Relaxed surfaces of BaGe6N8 (Imm2)

Miller indices refer to the conventional cell with roughly a = 8.3 Å, b = 9.8 Å, c = 5.1 Å. A slab's termination, or an adsorbate's site, needn't be the most stable one. Unless it was free, the lattice is the bulk crystal's, which may come from another functional.

A (110) slab (4 Ba, 24 Ge and 32 N atoms), relaxed in r2SCAN with the first 18 atoms held:
60
Lattice="6.9075 0 0 3.134 9.488 0 0 0 28.4735" pbc="T T F"
N 4.494 2.565 12.264
N 2.608 7.309 12.264
N 1.828 1.115 12.958
N 6.848 5.859 12.958
Ge 3.551 1.37 13.37
Ge 8.572 6.114 13.37
N 2.67 4.553 13.469
N 7.69 9.297 13.469
Ba 6.887 2.813 14.237
Ba 5.001 7.557 14.237
N 3.737 2.231 15.004
N 8.758 6.975 15.004
Ge 3.396 4.055 15.103
Ge 8.417 8.799 15.103
N 6.71 0.31 15.516
N 4.824 5.054 15.516
N 1.89 4.276 16.209
N 6.911 9.02 16.209
Ba 6.615 0.07 8.291
N 1.82 4.181 8.603
N 6.919 8.983 8.581
Ge 3.526 1.166 9.121
Ge 8.526 5.848 9.072
N 4.941 2.202 9.158
N 2.822 7.151 9.214
N 1.891 1.527 9.859
N 6.954 6.274 9.899
Ge 1.672 3.356 10.201
Ge 6.707 8.069 10.167
Ge 5.636 2.227 10.833
Ge 3.728 6.926 10.791
N 5.012 8.245 10.936
N 6.416 0.544 11.117
N 6.935 3.485 11.094
N 4.509 5.321 11.203
Ge 6.343 5.237 11.346
Ge 1.341 0.477 11.372
Ge 8.398 8.732 11.85
Ge 3.384 4.005 11.852
Ge 3.612 1.332 16.621
Ge 8.612 6.087 16.626
Ge 0.601 0.187 17.1
Ge 5.61 4.94 17.128
N 6.887 6.255 17.274
N 1.891 1.495 17.355
N 6.39 3.28 17.441
N 4.523 8.028 17.451
Ge 1.306 3.259 17.669
Ge 6.347 7.958 17.653
Ge 5.297 2.022 18.279
Ge 3.4 6.785 18.303
N 6.412 0.579 18.623
N 4.424 5.271 18.562
N 6.872 8.738 19.222
N 1.81 3.705 19.353
Ge 3.565 3.911 19.386
Ge 8.626 8.641 19.376
N 4.476 2.463 19.855
N 2.828 7.405 19.918
Ba 2.043 0.975 20.174

A (110) slab (4 Ba, 24 Ge and 32 N atoms), relaxed in r2SCAN:
60
Lattice="5.1054 0 0 0 12.8369 0 0 0 28.4735" pbc="T T F"
Ba 5.012 12.811 8.341
N 1.72 2.778 8.545
N 4.485 10.01 8.698
Ge 0.251 3.61 9.083
Ge 2.784 10.173 9.105
N 4.704 5.21 9.19
N 2.2 11.869 9.172
N 4.335 2.251 9.889
N 1.861 8.847 9.895
Ge 2.571 2.751 10.171
Ge 0.083 9.223 10.199
Ge 0.036 6.002 10.731
N 4.423 7.699 10.921
Ge 2.569 12.485 10.886
N 1.841 1.301 11.15
N 4.413 12.56 11.138
N 1.807 6.171 11.216
Ge 2.609 7.813 11.299
Ge 0.004 1.432 11.44
Ge 2.62 4.628 11.819
Ge 0.085 11.011 11.876
N 4.36 5.119 12.233
N 1.828 11.51 12.267
N 2.244 8.512 12.917
N 4.678 2.128 13.013
Ge 0.016 3.831 13.383
Ge 2.61 10.199 13.366
N 1.852 4.115 13.451
N 4.416 10.598 13.492
Ba 5.035 7.394 14.132
Ba 2.482 1.066 14.342
N 4.405 4.346 15.022
N 1.863 10.699 14.981
Ge 2.568 4.63 15.09
Ge 0.057 11.098 15.108
N 2.126 6.332 15.46
N 4.797 12.785 15.557
N 1.808 3.341 16.24
N 4.381 9.787 16.207
Ge 2.638 10.286 16.597
Ge 0.067 3.833 16.655
Ge 2.557 7.028 17.034
Ge 0.056 0.647 17.174
N 4.36 2.289 17.257
N 4.394 7.159 17.324
N 1.86 8.738 17.336
N 1.871 0.761 17.553
Ge 0.016 8.812 17.587
Ge 2.589 2.459 17.742
Ge 0.018 5.71 18.303
Ge 2.636 12.074 18.274
N 1.783 6.209 18.585
N 4.413 12.45 18.579
N 2.152 3.25 19.284
N 4.753 9.428 19.301
Ge 2.804 4.85 19.391
Ge 0.231 11.124 19.369
N 1.932 11.287 19.776
N 4.272 5.682 19.929
Ba 2.459 8.486 20.133

A (110) slab (2 Ba, 12 Ge and 16 N atoms), relaxed in r2SCAN with the first 10 atoms held:
30
Lattice="5.1054 0 0 2.5527 6.4185 0 0 0 27.7059" pbc="T T F"
N 1.831 4.103 11.497
N 2.192 1.089 12.19
Ge 2.592 2.785 12.603
N 4.414 3.142 12.702
Ba 5.037 0 13.469
N 1.861 3.276 14.237
Ge 5.145 3.634 14.336
N 4.745 5.329 14.748
N 4.383 2.315 15.441
Ge 2.639 2.788 15.844
N 4.423 2.24 7.869
Ge 2.785 2.7 8.33
N 2.14 4.326 8.443
N 1.844 1.374 9.163
Ge 5.179 1.766 9.44
Ge 2.594 5.039 10.029
N 4.438 0.296 10.331
N 4.368 5.166 10.511
Ge 2.6 0.405 10.567
Ge 5.196 3.629 11.073
Ge 5.135 5.972 16.357
N 1.865 1.269 16.631
N 6.94 6.14 16.785
Ge 5.125 1.414 16.898
Ge 2.617 4.612 17.526
N 4.382 5.104 17.867
N 4.76 2.045 18.583
Ge 5.208 3.802 18.963
N 1.902 3.959 19.07
Ba 2.399 1.253 19.386

A (301) slab (5 Ba, 30 Ge and 40 N atoms), relaxed in r2SCAN with the first 26 atoms held:
75
Lattice="9.7723 0 0 4.8862 8.716 0 0 0 27.9894" pbc="T T F"
Ba 4.886 8.656 11.777
N 4.886 5.354 11.895
Ge 3.328 5.331 12.776
Ge 6.444 5.331 12.776
Ge 3.663 2.319 13.07
Ge 6.109 2.319 13.07
Ge 8.214 7.941 13.319
Ge 11.33 7.941 13.319
N 6.781 6.856 13.783
N 12.764 6.856 13.783
N 9.772 7.214 13.818
N 3.042 3.851 13.903
N 6.731 3.851 13.903
N 2.992 0.9 14.051
N 6.781 0.9 14.051
Ba 9.772 4.425 14.215
N 9.772 1.124 14.332
Ge 1.558 1.1 15.214
Ge 8.214 1.1 15.214
Ge 6.109 6.805 15.508
Ge 13.435 6.805 15.508
Ge 3.328 3.71 15.757
Ge 6.444 3.71 15.757
N 1.894 2.626 16.221
N 7.878 2.626 16.221
N 4.886 2.984 16.256
Ge 8.109 2.021 7.798
Ge 7.839 4.958 7.786
N 4.943 7.01 8.122
Ge 10.838 2.091 8.274
Ge 6.479 7.657 8.643
Ge 13.138 7.671 8.664
N 7.757 6.449 8.947
N 7.968 3.547 8.979
N 11.513 3.49 9.087
N 12.127 6.329 9.064
N 1.855 0.603 9.231
N 7.94 0.669 9.185
N 4.887 1.002 9.424
Ba 4.354 4.275 9.397
Ge 3.372 0.843 10.344
Ge 6.416 0.841 10.333
Ge 11.095 6.481 10.547
Ge 8.616 6.492 10.628
Ge 8.197 3.418 10.854
Ge 11.275 3.388 10.89
N 2.959 2.326 11.385
N 6.786 2.343 11.356
N 9.722 2.72 11.489
N 7.99 8.048 11.45
N 11.573 8.066 11.458
N 7.897 5.109 11.623
N 11.647 5.082 11.646
Ba 4.874 0.075 16.328
N 12.778 8.318 16.295
N 6.713 8.351 16.338
N 6.808 5.384 16.48
N 12.733 5.396 16.496
N 9.772 5.791 16.992
Ge 8.274 5.114 17.574
Ge 11.387 5.518 17.859
Ge 1.504 2.641 18.026
Ge 8.124 2.355 18.137
Ge 13.11 8.128 18.139
Ge 1.289 0.023 18.222
N 9.816 1.636 18.21
N 4.933 7.425 18.574
N 7.232 0.88 18.791
N 7.689 3.981 18.814
Ba 4.89 4.797 18.817
N 11.727 7.066 18.783
N 11.84 4.071 18.884
Ge 10.906 8.492 19.709
N 6.357 5.89 21.427
N 7.034 6.422 22.098

A (010) slab (6 Ba, 36 Ge and 48 N atoms), relaxed in r2SCAN:
90
Lattice="5.1054 0 0 0 16.6479 0 0 0 30.4585" pbc="T T F"
Ba 4.9 16.623 7.845
N 2.349 0.741 8.141
N 2.332 15.874 8.162
Ge 2.618 5.916 9.062
Ge 2.627 10.736 9.083
N 1.862 3.823 9.327
N 1.867 12.809 9.298
Ge 2.512 2.027 9.475
Ge 0.111 3.989 9.537
Ge 0.122 12.649 9.546
Ge 2.521 14.592 9.492
N 4.375 2.409 9.757
N 4.407 5.535 9.789
N 4.403 11.123 9.839
N 4.382 14.219 9.791
N 1.921 6.743 10.736
N 4.405 8.345 10.842
N 1.921 9.953 10.772
N 1.828 1.514 11.126
Ge 0.097 6.679 11.065
Ge 0.1 10.002 11.123
N 4.294 16.623 11.106
N 1.836 15.066 11.155
Ge 5.098 1.618 11.325
Ge 2.646 8.343 11.397
Ge 5.104 14.987 11.371
Ge 2.585 16.622 11.823
N 4.8 5.888 12.64
Ba 2.54 4.288 12.712
N 4.829 10.798 12.711
N 4.653 2.475 12.82
Ba 2.528 12.365 12.792
N 4.686 14.132 12.884
Ge 2.637 8.369 13.897
Ge 0.034 6.68 14.209
Ge 2.603 16.606 14.195
Ge 0.056 10.041 14.304
Ge 5.095 1.672 14.367
N 4.376 8.353 14.549
Ge 0.012 14.9 14.454
N 1.855 6.814 14.563
N 1.804 1.526 14.711
N 1.872 9.871 14.691
N 4.369 16.618 14.732
N 1.816 15.092 14.855
N 4.369 5.718 15.603
N 4.357 2.636 15.747
N 1.816 4.192 15.727
N 4.424 10.939 15.768
N 1.823 12.457 15.91
N 4.407 13.996 15.895
Ge 2.565 5.91 16.005
Ge 2.542 2.49 16.092
Ge 2.609 10.769 16.155
Ge 2.587 14.13 16.25
Ge 0.05 4.204 16.263
Ge 0.085 12.441 16.562
N 2.101 1.687 17.638
N 2.133 6.678 17.574
Ba 5.08 8.445 17.666
N 2.277 10.012 17.747
Ba 5.093 16.522 17.747
N 2.248 14.922 17.819
Ge 0.032 4.188 18.636
Ge 2.545 2.544 19.133
Ge 2.551 5.823 19.087
Ge 0.093 12.467 19.061
N 4.381 2.648 19.332
N 4.388 5.744 19.304
Ge 2.653 10.807 19.336
N 1.741 4.187 19.353
Ge 2.65 14.13 19.393
N 1.852 12.465 19.617
N 4.474 10.857 19.687
N 4.474 14.067 19.723
N 1.851 9.687 20.62
N 1.822 1.753 20.701
N 1.829 6.591 20.668
N 1.855 15.274 20.67
Ge 2.664 0.173 20.921
Ge 2.674 8.161 20.913
Ge 5.064 2.135 20.983
Ge 5.073 6.218 20.967
N 4.415 0.339 21.131
N 4.42 8.001 21.16
Ge 0.074 10.074 21.375
Ge 0.065 14.894 21.396
N 4.902 3.421 22.317
N 4.885 4.936 22.297
Ba 2.348 4.187 22.613

A (310) slab (4 Ba, 24 Ge and 32 N atoms), relaxed in r2SCAN:
60
Lattice="5.1054 0 0 2.5527 15.2379 0 0 0 25.9136" pbc="T T F"
Ge 2.685 8.503 7.785
N 2.234 1.826 7.995
N 4.31 9.197 8.149
N 6.839 14.552 8.415
Ge 2.823 0.309 8.59
N 1.885 4.881 8.757
Ge 2.545 3.229 9.091
Ge 5.281 5.049 9.089
Ba 5.055 11.777 9.218
N 4.327 3.553 9.524
Ge 5.112 8.223 9.48
N 1.833 8.583 9.472
N 4.594 6.521 9.752
N 4.366 14.608 9.868
Ge 2.586 15.121 9.932
N 2.251 11.331 10.547
Ge 5.157 2.286 10.613
N 1.805 2.824 10.813
Ge 2.604 9.578 10.832
N 4.427 9.249 10.911
N 6.982 14.192 11.416
Ba 2.541 5.811 11.531
Ge 5.144 14.444 11.613
Ge 2.597 12.548 11.835
N 4.431 12.783 12.059
N 4.407 2.469 12.305
Ge 2.574 2.176 12.384
N 1.85 8.83 12.383
Ge 5.202 9.38 12.572
N 2.197 0.464 12.814
N 4.749 5.373 13.099
Ge 5.202 11.695 13.341
Ge 5.126 3.661 13.529
N 6.956 12.245 13.531
N 1.854 3.368 13.609
N 4.431 8.292 13.855
Ge 2.597 8.527 14.078
Ge 5.144 6.631 14.301
Ba 5.093 0.026 14.382
N 1.877 6.883 14.498
N 4.427 11.826 15.003
N 4.358 3.013 15.101
Ge 2.604 11.497 15.082
Ge 2.605 3.552 15.3
N 2.251 9.744 15.367
Ge 2.586 5.954 15.982
N 4.366 6.467 16.045
N 4.594 14.554 16.162
N 1.774 2.284 16.39
N 6.939 12.492 16.441
Ge 5.112 12.852 16.434
Ba 5.055 9.298 16.695
Ge 2.728 0.789 16.825
Ge 5.098 2.609 16.823
N 4.437 0.956 17.157
Ge 5.376 5.528 17.323
N 1.733 6.523 17.499
N 4.31 11.878 17.764
N 4.787 4.011 17.919
Ge 2.685 12.572 18.129
